Relaxed structures: Fd-3m PrMg2(110) on Pca21 ZrO2(110)

2 cells of PrMg2(110) on 3 of ZrO2(110), with [001] along [1-11]; the film is strained by +3.0% and +1.4% in the plane and −1.3% along its normal. The learned potential PET-MAD placed the film on the substrate, for up to three pairs of terminations. DFT then relaxed up to 6 Å on each side of the interface, with the rest of the substrate held and the rest of the film rigid, and the same atoms of each slab alone.

The interface (32 Mg, 120 O, 16 Pr and 60 Zr atoms), relaxed in r2SCAN+rVV10:
228
Lattice="5.0854 7.3101 0 -10.1708 7.3101 0 0 0 43.2" pbc="T T F"
O -3.87 3.359 6.995
O 1.215 3.359 6.995
O -6.729 7.774 7.028
O -1.644 7.774 7.028
O 3.441 7.774 7.028
O -3.87 10.669 6.995
O -1.233 3.262 7.202
O -6.319 10.572 7.202
O -1.233 10.572 7.202
Zr -5.048 4.946 7.444
Zr 0.037 4.946 7.444
Zr -5.048 12.256 7.444
Zr -0.067 1.582 7.476
O -9.315 6.869 7.537
O -4.23 6.869 7.537
O 0.856 6.869 7.537
Zr -5.152 8.892 7.476
Zr -0.067 8.892 7.476
O -6.859 5.369 8.357
O -1.773 5.369 8.357
O 3.312 5.369 8.357
Zr -2.532 3.383 8.78
Zr -7.601 7.21 8.793
Zr -2.515 7.21 8.793
Zr 2.57 7.21 8.793
Zr -7.617 10.693 8.78
Zr -2.532 10.693 8.78
O -8.891 9.002 9.105
O -3.805 9.002 9.105
O 1.28 9.002 9.105
O -1.24 1.618 9.225
O -4.314 4.556 9.217
O 0.772 4.556 9.217
O -6.326 8.928 9.225
O -1.24 8.928 9.225
O -4.314 11.866 9.217
O -1.823 3.972 10.646
O -8.907 6.861 10.598
O -3.821 6.861 10.598
O 1.264 6.861 10.598
O -6.909 11.282 10.646
O -1.823 11.282 10.646
O -6.36 6.755 10.761
O -1.275 6.755 10.761
O 3.811 6.755 10.761
Zr 0.03 1.262 10.912
Zr -5.055 8.573 10.912
Zr 0.03 8.573 10.912
Zr -5.103 5.088 11.056
Zr -0.018 5.088 11.056
Zr -5.103 12.398 11.056
O 0.712 3.098 11.512
O -4.373 10.408 11.512
O 0.712 10.408 11.512
O -1.833 1.59 11.963
O -6.919 8.9 11.963
O -1.833 8.9 11.963
Zr -7.62 6.93 12.476
Zr -2.534 6.93 12.476
Zr 2.551 6.93 12.476
Zr -2.534 3.395 12.601
Zr -7.62 10.706 12.601
Zr -2.534 10.706 12.601
O -3.814 5.247 12.727
O 1.272 5.247 12.727
O -3.814 12.557 12.727
O -9.462 8.007 12.822
O -4.376 8.007 12.822
O 0.709 8.007 12.822
O -6.357 5.114 12.855
O -1.271 5.114 12.855
O -6.357 12.424 12.855
O -3.814 3.077 14.272
O 1.272 3.077 14.272
O -6.919 7.495 14.305
O -1.833 7.495 14.305
O 3.252 7.494 14.305
O -3.814 10.387 14.272
O -1.271 2.944 14.4
O -6.357 10.254 14.4
O -1.271 10.254 14.4
Zr -5.077 4.796 14.526
Zr 0.008 4.796 14.526
Zr -5.077 12.106 14.526
Zr 0.008 1.261 14.651
Zr -5.077 8.571 14.651
Zr 0.008 8.571 14.651
O -4.376 6.601 15.163
O 0.709 6.601 15.163
O -4.376 13.911 15.163
O -6.919 5.098 15.616
O -1.834 5.098 15.616
O 3.252 5.098 15.616
Zr -2.534 3.129 16.128
Zr -7.62 10.439 16.128
Zr -2.535 10.439 16.128
Zr -7.62 6.904 16.253
Zr -2.534 6.904 16.253
Zr 2.551 6.904 16.253
O -8.899 8.756 16.379
O -3.814 8.756 16.379
O 1.272 8.756 16.379
O -1.271 1.312 16.507
O -4.376 4.205 16.474
O 0.709 4.205 16.474
O -6.357 8.623 16.507
O -1.271 8.623 16.507
O -4.376 11.515 16.474
O -8.899 6.585 17.924
O -3.814 6.585 17.924
O 1.272 6.585 17.924
O -1.833 3.693 17.957
O -6.919 11.003 17.957
O -1.833 11.003 17.957
O -6.357 6.452 18.052
O -1.271 6.452 18.052
O 3.814 6.452 18.052
Zr 0.008 0.994 18.178
Zr -5.077 8.304 18.178
Zr 0.008 8.304 18.178
Zr -5.077 4.769 18.303
Zr 0.008 4.769 18.303
Zr -5.077 12.079 18.303
O 0.709 2.799 18.816
O -4.376 10.109 18.816
O 0.709 10.109 18.816
O -6.909 8.61 19.27
O -1.823 8.605 19.268
O 3.26 8.603 19.274
Zr -7.626 6.626 19.754
Zr -2.538 6.625 19.759
Zr 2.547 6.635 19.766
Zr -2.534 3.113 19.895
Zr -7.623 10.419 19.889
Zr -2.532 10.422 19.891
O -3.821 4.96 20.028
O 1.263 4.966 20.034
O -3.831 12.281 20.037
O -9.449 7.717 20.148
O -4.357 7.722 20.13
O 0.735 7.723 20.144
O -6.368 4.832 20.164
O -1.276 4.82 20.163
O -6.37 12.135 20.184
O -3.824 10.136 21.549
O -3.815 2.817 21.576
O 1.27 2.803 21.558
O -1.785 7.141 21.58
O 3.325 7.12 21.604
O -6.883 7.178 21.57
O -1.283 2.669 21.663
O -6.379 10.019 21.677
O -1.292 9.982 21.655
Zr -5.102 4.498 21.879
Zr -0.005 4.5 21.872
Zr -5.094 8.322 21.936
Zr -5.104 11.813 21.88
Zr -0.017 1.003 21.966
Zr -0.032 8.313 21.954
O -4.391 6.298 22.504
O 0.718 6.304 22.534
O -4.396 13.593 22.584
O -1.807 4.808 23.029
O -1.844 12.128 23.018
O 3.352 4.832 23.269
Zr -2.596 2.879 23.399
Zr -7.665 10.125 23.397
Zr -2.583 10.203 23.403
Zr -7.63 6.724 23.462
Zr -2.564 6.679 23.483
Zr 2.503 6.808 23.502
O -3.775 8.445 23.536
O -8.911 8.463 23.634
O 1.248 8.488 23.617
O -6.378 8.408 23.742
O -1.33 8.393 23.727
O -1.315 1.151 23.79
O -4.465 3.84 23.807
O 0.713 3.839 23.765
O -4.45 11.024 23.793
Mg 0.005 1.172 25.357
Mg -5.037 4.834 25.466
Pr -5.534 12.126 25.533
Pr -4.915 8.551 25.629
Pr -0.195 8.687 25.702
Pr 0.457 4.802 25.813
Mg -7.639 6.495 26.431
Mg -2.489 3.257 26.535
Mg -2.535 6.198 26.84
Mg -2.449 10.931 26.97
Mg 2.654 7.397 27.054
Mg -7.728 9.573 27.099
Mg 0.025 6.676 28.748
Mg -5.061 10.357 28.695
Mg 2.577 4.826 28.784
Pr -5.535 6.578 28.822
Mg -2.543 8.481 28.78
Pr -4.564 14.024 28.823
Pr -0.418 2.897 28.858
Pr 0.48 10.184 28.957
Mg -2.47 5.627 30.071
Mg 2.558 7.564 30.192
Mg -7.526 9.352 30.192
Mg -2.555 11.264 30.151
Mg 0.048 1.156 31.738
Mg -2.493 2.986 31.738
Mg -5.038 4.811 31.738
Mg -7.579 6.641 31.738
Pr 0.671 4.787 31.779
Pr -4.415 8.442 31.779
Pr -0.575 8.495 31.779
Pr -5.66 12.15 31.779
Mg -2.505 5.714 33.254
Mg 2.603 7.563 33.254
Mg -7.591 9.369 33.254
Mg -2.482 11.218 33.254
Pr -0.596 2.992 34.752
Mg 2.584 4.807 34.813
Pr -5.681 6.647 34.752
Mg 0.047 6.641 34.797
Mg -2.502 8.462 34.813
Mg -5.039 10.296 34.797
Pr 0.688 10.283 34.753
Pr -4.397 13.938 34.753
Mg -2.595 5.583 36.224
Mg 2.691 7.684 36.221
Mg -7.68 9.238 36.224
Mg -2.394 11.339 36.221

The strained slab of Fd-3m PrMg2(110) alone (32 Mg and 16 Pr atoms), relaxed in r2SCAN+rVV10:
48
Lattice="5.0854 7.3101 0 -10.1708 7.3101 0 0 0 24" pbc="T T F"
Mg 0.018 1.246 6.837
Mg -2.524 3.073 6.836
Mg -5.067 4.901 6.837
Mg -7.609 6.728 6.836
Pr 0.605 4.808 6.966
Pr -4.481 8.463 6.966
Pr -0.568 8.649 6.966
Pr -5.654 12.303 6.965
Mg -2.48 5.875 8.097
Mg 2.517 7.581 8.096
Mg -7.566 9.53 8.097
Mg -2.568 11.236 8.096
Pr -0.637 3.08 9.701
Pr -5.722 6.735 9.701
Mg 0.019 6.729 9.749
Mg -5.067 10.384 9.749
Pr 0.674 10.376 9.699
Pr -4.412 14.031 9.699
Mg 2.562 4.901 9.758
Mg -2.524 8.556 9.758
Mg -2.532 5.808 11.185
Mg 2.569 7.65 11.184
Mg -7.618 9.463 11.185
Mg -2.516 11.305 11.184
Mg 0.018 1.244 12.709
Mg -2.523 3.074 12.709
Mg -5.067 4.899 12.709
Mg -7.608 6.729 12.709
Pr 0.641 4.875 12.75
Pr -4.444 8.53 12.75
Pr -0.604 8.583 12.75
Pr -5.689 12.238 12.75
Mg -2.534 5.802 14.225
Mg 2.574 7.651 14.225
Mg -7.62 9.457 14.225
Mg -2.511 11.306 14.225
Pr -0.625 3.08 15.723
Pr -5.711 6.735 15.723
Pr 0.659 10.371 15.724
Pr -4.426 14.026 15.724
Mg 2.555 4.895 15.784
Mg 0.017 6.729 15.768
Mg -2.531 8.55 15.784
Mg -5.068 10.384 15.768
Mg -2.624 5.671 17.195
Mg 2.662 7.772 17.192
Mg -7.709 9.326 17.195
Mg -2.423 11.427 17.192

The interface (32 Mg, 120 O, 16 Pr and 60 Zr atoms), relaxed in r2SCAN+rVV10:
228
Lattice="5.0854 7.3101 0 -10.1708 7.3101 0 0 0 43.2" pbc="T T F"
O -7.349 5.507 6.696
O -2.263 5.507 6.696
O 2.822 5.507 6.696
Zr -2.732 3.627 7.463
Zr 2.353 3.627 7.463
Zr -2.732 10.938 7.463
O -1.233 1.583 7.566
Zr -7.548 7.285 7.628
Zr -2.463 7.285 7.628
Zr 2.623 7.285 7.628
O -6.318 8.893 7.566
O -1.233 8.893 7.566
O -8.799 8.977 7.584
O -3.714 8.977 7.584
O 1.371 8.977 7.584
O -4.513 4.38 7.727
O 0.573 4.38 7.727
O -4.513 11.69 7.727
O -8.927 6.842 9.084
O -3.842 6.842 9.084
O 1.244 6.842 9.084
Zr 0.017 1.344 9.202
O -1.921 4.057 9.167
Zr -5.069 8.654 9.202
Zr 0.017 8.654 9.202
O -7.006 11.367 9.167
O -1.921 11.367 9.167
O -6.351 6.774 9.26
O -1.265 6.774 9.26
O 3.82 6.774 9.26
Zr -5.078 5.056 9.522
Zr 0.008 5.056 9.522
Zr -5.078 12.366 9.522
O 0.665 3.089 10.046
O -4.421 10.399 10.046
O 0.665 10.399 10.046
O -1.873 1.618 10.411
O -6.958 8.928 10.411
O -1.873 8.928 10.411
Zr -7.651 6.98 10.999
Zr -2.566 6.98 10.999
Zr 2.52 6.98 10.999
Zr -2.551 3.383 11.128
Zr -7.636 10.694 11.128
Zr -2.551 10.694 11.128
O -3.811 5.254 11.236
O 1.275 5.254 11.236
O -3.811 12.564 11.236
O -9.469 8.011 11.306
O -4.384 8.011 11.306
O 0.701 8.011 11.306
O -6.359 5.104 11.351
O -1.274 5.104 11.351
O -6.359 12.414 11.351
O -3.814 3.077 12.768
O 1.272 3.077 12.768
O -6.919 7.495 12.8
O -1.833 7.495 12.8
O 3.252 7.494 12.8
O -3.814 10.387 12.768
O -1.271 2.944 12.895
O -6.357 10.254 12.895
O -1.271 10.254 12.895
Zr -5.077 4.796 13.022
Zr 0.008 4.796 13.022
Zr -5.077 12.106 13.022
Zr 0.008 1.261 13.147
Zr -5.077 8.571 13.147
Zr 0.008 8.571 13.147
O -4.376 6.601 13.659
O 0.709 6.601 13.659
O -4.376 13.911 13.659
O -6.919 5.098 14.111
O -1.834 5.098 14.111
O 3.252 5.098 14.111
Zr -2.534 3.129 14.623
Zr -7.62 10.439 14.623
Zr -2.535 10.439 14.623
Zr -7.62 6.904 14.748
Zr -2.534 6.904 14.748
Zr 2.551 6.904 14.748
O -8.899 8.756 14.874
O -3.814 8.756 14.874
O 1.272 8.756 14.874
O -1.271 1.312 15.002
O -4.376 4.205 14.97
O 0.709 4.205 14.97
O -6.357 8.623 15.002
O -1.271 8.623 15.002
O -4.376 11.515 14.97
O -8.899 6.585 16.42
O -3.814 6.585 16.42
O 1.272 6.585 16.42
O -1.833 3.693 16.453
O -6.357 6.452 16.547
O -1.271 6.452 16.547
O 3.814 6.452 16.547
O -6.919 11.003 16.453
O -1.833 11.003 16.453
Zr 0.008 0.994 16.674
Zr -5.077 8.304 16.674
Zr 0.008 8.304 16.674
Zr -5.077 4.769 16.799
Zr 0.008 4.769 16.799
Zr -5.077 12.079 16.799
O 0.709 2.799 17.311
O -4.376 10.109 17.311
O 0.709 10.109 17.311
O -6.919 8.607 17.763
O -1.833 8.607 17.763
O 3.252 8.607 17.763
Zr -7.62 6.637 18.275
Zr -2.534 6.637 18.275
Zr 2.551 6.637 18.275
Zr -2.534 3.102 18.4
Zr -7.62 10.412 18.4
Zr -2.534 10.412 18.4
O -3.814 4.954 18.527
O 1.271 4.954 18.527
O -3.814 12.264 18.527
O -9.462 7.713 18.622
O -4.376 7.713 18.622
O 0.709 7.713 18.622
O -6.357 4.821 18.654
O -1.271 4.821 18.654
O -6.357 12.131 18.654
O -3.806 2.788 20.064
O 1.28 2.777 20.074
O -6.939 7.192 20.117
O -1.84 7.197 20.101
O 3.246 7.199 20.122
O -3.809 10.084 20.053
O -1.263 2.649 20.19
O -6.36 9.969 20.196
O -1.27 9.959 20.18
Zr -5.096 4.496 20.308
Zr 0.001 4.5 20.312
Zr -5.074 11.8 20.314
Zr -5.098 8.277 20.44
Zr -0.004 8.278 20.42
Zr 0.004 0.961 20.454
O -4.415 6.29 20.973
O 0.694 6.298 20.991
O -4.417 13.608 20.985
O -1.85 4.819 21.383
O -1.869 12.098 21.41
O 3.282 4.803 21.486
Zr -2.53 2.877 21.936
Zr -2.541 10.166 21.932
Zr -7.64 10.144 21.953
Zr -7.639 6.603 22.116
Zr -2.59 6.615 22.07
Zr 2.563 6.626 22.082
O 1.28 8.464 22.14
O -4.433 3.831 22.243
O -8.915 8.435 22.202
O -3.813 8.45 22.152
O -4.401 11.141 22.23
O 0.668 3.853 22.25
O -6.371 8.361 22.312
O -1.296 8.367 22.279
O -1.302 1.09 22.37
O -3.875 6.245 23.745
O -3.875 13.421 23.726
O -2.108 3.671 23.778
O -6.343 6.134 23.758
O -1.309 6.261 23.775
O 1.251 6.263 23.754
Zr 0.016 7.897 23.78
O -7.128 10.738 23.831
O -1.89 10.688 23.835
O 3.759 6.245 23.879
Zr -5.123 7.946 23.926
Zr -5.275 11.745 23.945
Zr 0.053 0.554 23.96
Zr -5.165 4.363 24.021
Zr -0.126 4.527 23.977
O 0.062 2.541 24.701
O -4.63 9.834 24.651
O 0.572 9.63 24.76
Mg 2.494 6.249 25.524
Mg -2.775 9.924 25.517
Pr -2.703 6.228 25.818
Pr -7.589 6.261 25.8
Pr -2.262 2.667 25.871
Pr -8.059 9.878 25.929
Mg -0.146 8.691 26.524
Mg -4.979 11.493 26.995
Mg -5.168 8.405 27.102
Mg 0.168 5.448 27.29
Mg -5.196 4.175 27.397
Mg 4.871 7.305 27.386
Mg -0.071 2.777 29.024
Mg -2.537 4.627 28.978
Mg -7.679 8.279 29.021
Pr -2.119 8.538 28.985
Pr 1.908 8.286 29.069
Pr 2.964 4.607 29.167
Mg -5.032 6.48 29.232
Pr -2.955 12.166 29.381
Mg -0.087 5.625 30.422
Mg -5.153 9.331 30.371
Mg -0.06 0.062 30.477
Mg -5.057 3.726 30.512
Mg 2.486 6.495 32.042
Mg -0.055 8.326 32.043
Mg -2.599 10.15 32.042
Mg -5.14 11.981 32.043
Pr -1.976 2.816 32.084
Pr 1.864 2.869 32.084
Pr -7.061 6.471 32.084
Pr -3.221 6.524 32.084
Mg -0.067 0.088 33.559
Mg -5.152 3.743 33.559
Mg -0.044 5.592 33.558
Mg -5.129 9.247 33.558
Mg -0.063 2.837 35.118
Mg -2.6 4.67 35.102
Pr 3.127 4.657 35.057
Mg -5.148 6.492 35.118
Mg -7.686 8.325 35.102
Pr -1.958 8.312 35.057
Pr 1.843 8.331 35.056
Pr -3.243 11.986 35.056
Mg 0.045 5.713 36.525
Mg 4.929 7.267 36.528
Mg -5.041 9.368 36.525
Mg -0.156 10.922 36.528

The interface (32 Mg, 120 O, 16 Pr and 60 Zr atoms), relaxed in r2SCAN+rVV10:
228
Lattice="5.0854 7.3101 0 -10.1708 7.3101 0 0 0 43.2" pbc="T T F"
O -3.87 3.359 7.451
O 1.215 3.359 7.451
O -6.729 7.774 7.484
O -1.644 7.774 7.484
O 3.441 7.774 7.484
O -3.87 10.669 7.451
O -1.233 3.262 7.658
O -6.319 10.572 7.658
O -1.233 10.572 7.658
Zr -0.067 1.582 7.932
Zr -5.048 4.946 7.9
Zr 0.037 4.946 7.9
Zr -5.152 8.892 7.932
Zr -0.067 8.892 7.932
Zr -5.048 12.256 7.9
O -9.315 6.869 7.993
O -4.23 6.869 7.993
O 0.856 6.869 7.993
O -6.859 5.369 8.813
O -1.773 5.369 8.813
O 3.312 5.369 8.813
Zr -2.532 3.383 9.236
Zr -7.601 7.21 9.249
Zr -2.515 7.21 9.249
Zr 2.57 7.21 9.249
Zr -7.617 10.693 9.236
Zr -2.532 10.693 9.236
O -8.891 9.002 9.561
O -3.805 9.002 9.561
O 1.28 9.002 9.561
O -1.24 1.618 9.681
O -4.314 4.556 9.673
O 0.772 4.556 9.673
O -6.326 8.928 9.681
O -1.24 8.928 9.681
O -4.314 11.866 9.673
O -1.823 3.972 11.102
O -8.907 6.861 11.054
O -3.821 6.861 11.054
O 1.264 6.861 11.054
O -6.909 11.282 11.102
O -1.823 11.282 11.102
O -6.36 6.755 11.217
O -1.275 6.755 11.217
O 3.811 6.755 11.217
Zr 0.03 1.262 11.368
Zr -5.055 8.573 11.368
Zr 0.03 8.573 11.368
Zr -5.103 5.088 11.512
Zr -0.018 5.088 11.512
Zr -5.103 12.398 11.512
O 0.712 3.098 11.968
O -4.373 10.408 11.968
O 0.712 10.408 11.968
O -1.833 1.59 12.419
O -6.919 8.9 12.419
O -1.833 8.9 12.419
Zr -7.62 6.93 12.931
Zr -2.534 6.93 12.931
Zr 2.551 6.93 12.931
Zr -2.534 3.395 13.056
Zr -7.62 10.706 13.056
Zr -2.534 10.706 13.056
O -3.814 5.247 13.183
O 1.272 5.247 13.183
O -3.814 12.557 13.183
O -6.357 5.114 13.311
O -1.271 5.114 13.311
O -9.462 8.007 13.278
O -4.376 8.007 13.278
O 0.709 8.007 13.278
O -6.357 12.424 13.311
O -3.814 3.077 14.728
O 1.272 3.077 14.728
O -3.814 10.387 14.728
O -6.919 7.495 14.761
O -1.833 7.495 14.761
O 3.252 7.494 14.761
O -1.271 2.944 14.856
O -6.357 10.254 14.856
O -1.271 10.254 14.856
Zr -5.077 4.796 14.982
Zr 0.008 4.796 14.982
Zr -5.077 12.106 14.982
Zr 0.008 1.261 15.107
Zr -5.077 8.571 15.107
Zr 0.008 8.571 15.107
O -4.376 6.601 15.619
O 0.709 6.601 15.619
O -4.376 13.911 15.619
O -6.919 5.098 16.071
O -1.834 5.098 16.071
O 3.252 5.098 16.071
Zr -2.534 3.129 16.584
Zr -7.62 10.439 16.584
Zr -2.535 10.439 16.584
Zr -7.62 6.904 16.709
Zr -2.534 6.904 16.709
Zr 2.551 6.904 16.709
O -8.899 8.756 16.835
O -3.814 8.756 16.835
O 1.272 8.756 16.835
O -4.376 4.205 16.93
O 0.709 4.205 16.93
O -4.376 11.515 16.93
O -1.271 1.312 16.963
O -6.357 8.623 16.963
O -1.271 8.623 16.963
O -1.833 3.693 18.413
O -8.899 6.585 18.38
O -3.814 6.585 18.38
O 1.272 6.585 18.38
O -6.919 11.003 18.413
O -1.833 11.003 18.413
O -6.357 6.452 18.508
O -1.271 6.452 18.508
O 3.814 6.452 18.508
Zr 0.008 0.994 18.634
Zr -5.077 8.304 18.634
Zr 0.008 8.304 18.634
Zr -5.077 4.769 18.759
Zr 0.008 4.769 18.759
Zr -5.077 12.079 18.759
O 0.709 2.799 19.271
O -4.376 10.109 19.271
O 0.709 10.109 19.271
O -6.926 8.594 19.707
O 3.274 8.601 19.731
O -1.769 8.632 19.761
Zr -7.611 6.638 20.232
Zr -2.557 6.621 20.215
Zr 2.557 6.656 20.216
Zr -2.571 3.104 20.348
Zr -7.65 10.377 20.34
Zr -2.521 10.434 20.393
O 1.27 4.946 20.488
O -3.827 4.978 20.462
O -3.82 12.285 20.466
O -1.294 4.806 20.631
O -4.317 7.79 20.588
O 0.795 7.764 20.55
O -6.378 12.105 20.573
O -6.363 4.814 20.665
O -9.445 7.676 20.677
O -3.833 2.872 22.017
O -6.731 7.112 22.021
O -1.876 7.204 22.015
O -1.25 2.571 22.117
O 1.285 2.743 22.067
O 3.315 6.944 22.09
O -6.327 9.993 22.079
Zr -0.004 4.422 22.249
O -1.327 10.021 22.166
O -3.834 10.275 22.187
Zr -5.146 11.857 22.161
Zr -0.072 8.344 22.3
Zr -5.014 8.301 22.429
Zr -5.092 4.508 22.479
Zr -0.04 0.885 22.591
O 0.46 6.341 22.781
O -4.266 6.245 23.025
O -4.321 13.476 23.161
O -1.601 4.678 23.71
Zr -2.527 2.669 23.828
Zr -7.56 10.175 23.827
O -6.455 12.073 23.767
O -1.71 12.098 23.769
Zr 2.211 6.405 23.894
Zr -7.553 6.739 23.921
O 1.273 8.359 23.869
Zr -2.338 6.686 23.994
O -3.736 8.398 24.047
Zr -2.549 10.102 24.011
O 1.2 4.388 24.064
O -8.817 8.505 24.149
O -1.231 8.436 24.238
O 3.714 8.153 24.316
O -6.295 8.414 24.256
O -4.265 3.715 24.414
O -3.962 11.102 25.121
Mg -5.066 12.773 25.202
Mg 0.166 9.229 25.441
Mg -0.231 4.24 25.453
Mg -4.941 7.515 25.514
Pr -3.248 4.611 26.675
Pr 3.377 8.253 26.747
Pr -1.992 12.036 26.688
Pr -8.058 8.4 26.785
Mg -4.884 10.282 26.811
Mg 2.61 4.729 26.922
Mg 0.184 6.581 27.078
Mg -2.362 8.232 27.094
Mg -4.987 13.015 28.32
Mg 0.105 3.755 28.362
Mg -4.984 7.459 28.396
Mg 0.171 9.295 28.385
Pr -6.814 10.28 29.833
Mg 0.147 1.082 29.91
Mg -2.413 2.891 29.926
Mg -4.981 4.708 29.88
Mg -7.509 6.557 29.898
Pr -3.057 10.211 29.88
Pr -1.777 6.507 30.01
Pr 2.019 6.532 30.005
Mg 0.132 3.823 31.407
Mg -4.953 7.478 31.407
Mg 0.137 9.305 31.409
Mg -4.949 12.96 31.409
Mg 2.673 4.732 32.869
Mg 0.134 6.564 32.863
Mg -2.412 8.388 32.869
Mg -4.951 10.219 32.863
Pr -2.987 4.822 33.006
Pr 3.251 8.301 33.005
Pr -8.073 8.477 33.006
Pr -1.834 11.956 33.005
Mg 0.181 3.878 34.501
Mg -4.905 7.533 34.501
Mg 0.084 9.242 34.504
Mg -5.001 12.896 34.504
Pr -1.824 6.459 35.682
Pr 2.086 6.659 35.682
Pr -6.91 10.114 35.682
Pr -2.999 10.314 35.682
Mg 0.125 1.08 35.791
Mg -2.413 2.91 35.794
Mg -4.96 4.735 35.791
Mg -7.498 6.566 35.794

The strained slab of Fd-3m PrMg2(110) alone (32 Mg and 16 Pr atoms), relaxed in r2SCAN+rVV10:
48
Lattice="5.0854 7.3101 0 -10.1708 7.3101 0 0 0 24" pbc="T T F"
Mg -0.041 3.604 6.853
Mg -5.127 7.258 6.853
Mg 0.269 9.476 6.853
Mg -4.817 13.13 6.854
Mg 2.656 4.712 8.184
Mg 0.114 6.54 8.166
Mg -2.429 8.367 8.184
Mg -4.972 10.194 8.167
Pr -3.064 4.756 8.453
Pr 3.291 8.323 8.452
Pr -8.149 8.411 8.452
Pr -1.795 11.978 8.452
Mg 0.124 3.811 9.798
Mg -4.961 7.466 9.798
Mg 0.103 9.269 9.799
Mg -4.983 12.924 9.799
Pr 1.979 6.517 11.224
Pr -1.752 6.564 11.222
Pr -6.838 10.218 11.222
Pr -3.106 10.172 11.224
Mg 0.114 1.057 11.375
Mg -2.429 2.885 11.358
Mg -4.972 4.712 11.375
Mg -7.514 6.54 11.358
Mg 0.112 3.8 12.803
Mg -4.973 7.455 12.803
Mg 0.117 9.282 12.805
Mg -4.969 12.937 12.805
Mg 2.654 4.71 14.265
Mg 0.114 6.541 14.26
Mg -2.432 8.365 14.265
Mg -4.971 10.196 14.26
Pr -3.007 4.8 14.403
Pr 3.232 8.278 14.402
Pr -8.092 8.455 14.403
Pr -1.854 11.933 14.402
Mg 0.161 3.855 15.898
Mg -4.925 7.51 15.898
Mg 0.065 9.219 15.9
Mg -5.021 12.874 15.9
Pr -1.844 6.436 17.079
Pr 2.066 6.636 17.078
Pr -6.929 10.091 17.079
Pr -3.019 10.291 17.078
Mg 0.106 1.057 17.188
Mg -2.432 2.888 17.191
Mg -4.98 4.712 17.188
Mg -7.518 6.543 17.191
